Relaxed structures: C2/m Pt3Si(10-1) on Cc Cu2GeSe3(010)

2 cells of Pt3Si(10-1) on 2 of Cu2GeSe3(010), with [010] along [101]; the film is strained by +0.2% and −1.8% in the plane and +0.9% along its normal. The learned potential PET-MAD placed the film on the substrate, for up to three pairs of terminations. DFT then relaxed up to 6 Å on each side of the interface, with the rest of the substrate held and the rest of the film rigid, and the same atoms of each slab alone.

The interface (32 Cu, 16 Ge, 60 Pt, 48 Se and 20 Si atoms), relaxed in r2SCAN+rVV10:
176
Lattice="-4.5255 6.4211 0 -8.9833 -6.4211 0 0 0 50.4" pbc="T T F"
Se -9.167 0.842 7.134
Se -2.412 0.841 7.134
Se -6.918 -2.438 7.229
Se -4.689 3.983 7.229
Ge -4.931 -3.416 7.899
Ge -2.702 3.005 7.899
Cu -7.264 -0.235 8.026
Cu -0.509 -0.234 8.026
Cu -10.108 0.118 9.228
Cu -3.354 0.118 9.228
Cu -7.948 -3.128 9.305
Se -10.214 -2.309 9.337
Se -3.46 -2.309 9.337
Cu -5.719 3.293 9.305
Se -7.903 -5.548 9.373
Se -5.674 0.874 9.373
Cu -4.514 -3.216 11.3
Se -6.797 -2.346 11.298
Ge -6.862 0.155 11.274
Ge -0.108 0.155 11.274
Se -9.137 0.816 11.314
Se -2.382 0.816 11.314
Cu -2.285 3.204 11.3
Se -4.568 4.075 11.298
Se -7.89 -5.561 13.303
Ge -7.999 -3.069 13.328
Se -10.265 -2.385 13.302
Se -3.511 -2.385 13.302
Cu -10.145 0 13.311
Cu -3.391 0 13.311
Se -5.661 0.86 13.303
Ge -5.77 3.352 13.328
Se -6.814 -2.346 15.245
Cu -6.842 0.034 15.217
Cu -0.087 0.034 15.217
Se -4.586 4.075 15.245
Cu -4.579 -3.177 15.285
Se -9.077 0.865 15.257
Se -2.323 0.865 15.257
Cu -2.35 3.244 15.285
Se -8.003 -5.595 17.201
Cu -7.882 -3.21 17.191
Se -10.152 -2.351 17.199
Se -3.398 -2.351 17.199
Ge -10.262 0.141 17.175
Ge -3.507 0.141 17.175
Se -5.774 0.826 17.201
Cu -5.654 3.211 17.191
Ge -4.622 -3.069 19.219
Se -6.888 -2.385 19.193
Cu -6.768 0 19.203
Cu -0.014 0 19.203
Se -9.038 0.86 19.194
Se -2.284 0.86 19.194
Ge -2.393 3.352 19.219
Se -4.659 4.036 19.193
Se -7.929 -5.556 21.149
Se -10.192 -2.346 21.136
Se -3.437 -2.346 21.136
Cu -10.219 0.034 21.109
Cu -3.464 0.034 21.109
Se -5.7 0.865 21.149
Cu -7.956 -3.177 21.176
Cu -5.727 3.244 21.176
Cu -4.505 -3.21 23.083
Se -6.775 -2.351 23.091
Ge -6.884 0.141 23.066
Ge -0.13 0.141 23.066
Se -9.151 0.826 23.092
Se -2.397 0.826 23.092
Cu -2.276 3.211 23.083
Se -4.546 4.07 23.091
Se -7.884 -5.562 25.043
Se -3.486 -2.328 24.991
Ge -8.018 -3.042 25.147
Se -10.278 -2.337 25.059
Cu -10.133 0.038 25.137
Se -5.628 0.851 25.087
Ge -5.76 3.344 25.148
Cu -3.347 0.043 25.154
Cu -4.739 -3.257 26.769
Cu -0.242 -0.087 26.787
Cu -6.883 0.04 26.922
Cu -2.352 3.225 26.964
Se -6.879 -2.339 27.12
Se -9.069 0.866 27.089
Se -2.339 0.891 27.122
Se -4.605 4.008 27.127
Se -7.902 -5.525 28.507
Se -3.428 -2.322 28.514
Se -10.394 -2.244 29.008
Se -5.713 0.67 28.988
Cu -7.999 -3.231 29.157
Ge -3.309 0.106 29.237
Ge -10.091 0.205 29.219
Cu -5.822 3.252 29.16
Si -8.788 -6.214 30.527
Si -4.345 -2.937 30.535
Pt -8.829 -1.457 30.836
Pt -4.423 1.865 30.828
Pt -2.005 0.479 31.324
Pt -9.336 1.304 31.311
Pt -6.49 -2.738 31.435
Pt -4.844 4.522 31.414
Pt -8.901 -4.077 31.508
Pt -6.896 2.673 31.519
Pt -4.465 -0.814 31.565
Pt -11.362 -0.611 31.565
Pt -7.015 -0.039 32.369
Pt -2.498 3.134 32.364
Si -6.884 -4.831 32.575
Si -2.407 -1.588 32.575
Si -4.364 1.82 33.146
Si -8.866 -1.374 33.152
Pt -8.866 -6.233 33.398
Pt -4.385 -3.001 33.402
Pt -9.308 -3.479 34.21
Pt -6.847 -2.139 34.231
Pt -8.971 0.809 34.172
Pt -2.347 1.012 34.185
Pt -6.489 2.094 34.22
Pt -4.421 3.987 34.217
Pt -10.967 -1.139 34.268
Pt -4.832 -0.245 34.262
Pt -6.901 -4.787 34.949
Pt -2.393 -1.595 34.947
Si -6.95 0.035 35.343
Si -2.411 3.182 35.344
Si -8.799 -6.165 35.748
Si -4.311 -2.946 35.75
Pt -8.825 -1.351 36.119
Pt -4.333 1.86 36.119
Pt -8.831 -4.005 36.907
Pt -6.395 -2.666 36.911
Pt -4.339 -0.794 36.907
Pt -11.331 -0.491 36.912
Pt -1.904 0.545 36.911
Pt -9.275 1.381 36.901
Pt -6.839 2.719 36.912
Pt -4.783 4.591 36.901
Pt -6.85 0.065 37.696
Pt -2.358 3.275 37.696
Si -6.829 -4.754 38.064
Si -2.338 -1.544 38.064
Si -8.796 -1.322 38.46
Si -4.304 1.888 38.46
Pt -8.754 -6.126 38.891
Pt -4.263 -2.916 38.891
Pt -9.228 -3.39 39.614
Pt -6.792 -2.084 39.576
Pt -10.88 -1.056 39.625
Pt -4.736 -0.179 39.614
Pt -8.855 0.829 39.569
Pt -2.301 1.126 39.576
Pt -6.388 2.154 39.625
Pt -4.364 4.039 39.569
Pt -6.8 -4.719 40.395
Pt -2.308 -1.508 40.395
Si -6.88 0.044 40.688
Si -2.389 3.254 40.688
Si -8.716 -6.094 41.268
Si -4.224 -2.883 41.268
Pt -8.739 -1.282 41.505
Pt -4.247 1.928 41.505
Pt -6.345 -2.572 42.321
Pt -1.853 0.639 42.321
Pt -9.154 1.426 42.313
Pt -4.662 4.637 42.313
Pt -8.769 -3.942 42.352
Pt -4.278 -0.732 42.352
Pt -11.238 -0.431 42.365
Pt -6.747 2.78 42.365
Pt -11.217 -3.049 42.893
Pt -6.726 0.161 42.893
Si -6.77 -4.704 43.262
Si -2.279 -1.493 43.262

The strained slab of C2/m Pt3Si(10-1) alone (60 Pt and 20 Si atoms), relaxed in r2SCAN+rVV10:
80
Lattice="-4.5255 6.4211 0 -8.9833 -6.4211 0 0 0 25.92" pbc="T T F"
Si -8.952 -6.279 6.603
Si -4.461 -3.068 6.603
Pt -8.993 -1.484 7.007
Pt -4.501 1.726 7.007
Pt -9.004 -4.124 7.497
Pt -4.512 -0.913 7.497
Pt -11.469 -0.616 7.505
Pt -6.978 2.594 7.505
Pt -6.602 -2.777 7.562
Pt -2.11 0.433 7.562
Pt -9.415 1.222 7.552
Pt -4.923 4.433 7.552
Pt -7.001 -0.054 8.317
Pt -2.509 3.156 8.317
Si -7.007 -4.889 8.613
Si -2.515 -1.678 8.613
Si -8.846 -1.373 9.226
Si -4.355 1.838 9.226
Pt -8.911 -6.253 9.477
Pt -4.419 -3.042 9.477
Pt -9.337 -3.484 10.229
Pt -10.994 -1.147 10.239
Pt -4.846 -0.274 10.229
Pt -6.503 2.063 10.239
Pt -6.869 -2.156 10.291
Pt -8.935 0.759 10.282
Pt -2.377 1.055 10.291
Pt -4.444 3.97 10.282
Pt -6.936 -4.83 10.988
Pt -2.445 -1.619 10.988
Si -6.922 0.002 11.405
Si -2.431 3.212 11.405
Si -8.839 -6.191 11.821
Si -4.348 -2.981 11.821
Pt -8.872 -1.387 12.17
Pt -4.38 1.823 12.17
Pt -8.878 -4.041 12.958
Pt -6.443 -2.702 12.962
Pt -4.387 -0.831 12.958
Pt -11.379 -0.527 12.962
Pt -1.951 0.509 12.962
Pt -9.322 1.344 12.952
Pt -6.887 2.683 12.962
Pt -4.83 4.555 12.952
Pt -6.897 0.028 13.747
Pt -2.405 3.239 13.747
Si -6.877 -4.791 14.114
Si -2.385 -1.58 14.114
Si -8.843 -1.359 14.511
Si -4.351 1.852 14.511
Pt -8.802 -6.163 14.941
Pt -4.31 -2.952 14.941
Pt -6.84 -2.12 15.627
Pt -8.903 0.792 15.62
Pt -2.348 1.09 15.627
Pt -4.411 4.003 15.62
Pt -9.275 -3.426 15.664
Pt -10.928 -1.093 15.675
Pt -4.784 -0.216 15.664
Pt -6.436 2.118 15.675
Pt -6.847 -4.755 16.446
Pt -2.356 -1.544 16.446
Si -6.928 0.007 16.739
Si -2.436 3.218 16.739
Si -8.763 -6.13 17.319
Si -4.271 -2.92 17.319
Pt -8.787 -1.319 17.556
Pt -4.295 1.892 17.556
Pt -8.817 -3.979 18.402
Pt -6.392 -2.608 18.372
Pt -4.325 -0.768 18.402
Pt -11.286 -0.467 18.415
Pt -1.9 0.602 18.372
Pt -9.202 1.39 18.363
Pt -6.794 2.743 18.415
Pt -4.71 4.6 18.363
Pt -11.265 -3.086 18.944
Pt -6.773 0.125 18.944
Si -6.818 -4.74 19.313
Si -2.326 -1.53 19.313
